Relaxed crystal structures

SrRu2Zn2B (P4/mmm), relaxed in r2SCAN:
{"group": "P4/mmm", "cell": {"a": 4.207, "c": 5.659}, "sites": [["Sr", "1a", 0, 0, 0], ["Ru", "2e", 0, 0.5, 0.5], ["Zn", "2h", 0.5, 0.5, 0.2423], ["B", "1b", 0, 0, 0.5]]}

WRu3 (P63/mmc), relaxed in r2SCAN:
{"group": "P6_3/mmc", "cell": {"a": 5.468, "c": 4.338}, "sites": [["W", "2c", "1/3", "2/3", 0.25], ["Ru", "6h", 0.8333, 0.6666, 0.25]]}

TaRu5 (P-62m), relaxed in r2SCAN:
{"group": "P-62m", "cell": {"a": 4.756, "c": 4.347}, "sites": [["Ta", "1a", 0, 0, 0], ["Ru", "2c", "1/3", "2/3", 0], ["Ru", "3g", 0.3466, 0, 0.5]]}

NbCoRu2 (Amm2), relaxed in r2SCAN:
{"group": "Amm2", "cell": {"a": 4.328, "b": 5.493, "c": 9.363}, "sites": [["Nb", "2a", 0, 0, 0], ["Nb", "2b", 0.5, 0, 0.3272], ["Co", "4d", 0, 0.241, 0.7536], ["Ru", "2a", 0, 0, 0.5019], ["Ru", "2b", 0.5, 0, 0.8256], ["Ru", "4e", 0.5, 0.2453, 0.5845]]}

NbRu5 (Cmmm), relaxed in r2SCAN:
{"group": "Cmmm", "cell": {"a": 3.827, "b": 11.75, "c": 3.808}, "sites": [["Nb", "2a", 0, 0, 0], ["Ru", "2c", 0.5, 0, 0.5], ["Ru", "4i", 0, 0.3252, 0], ["Ru", "4j", 0, 0.1731, 0.5]]}

ReRu (P-6m2), relaxed in r2SCAN:
{"group": "P-6m2", "cell": {"a": 2.735, "c": 4.344}, "sites": [["Re", "1a", 0, 0, 0], ["Ru", "1d", "1/3", "2/3", 0.5]]}
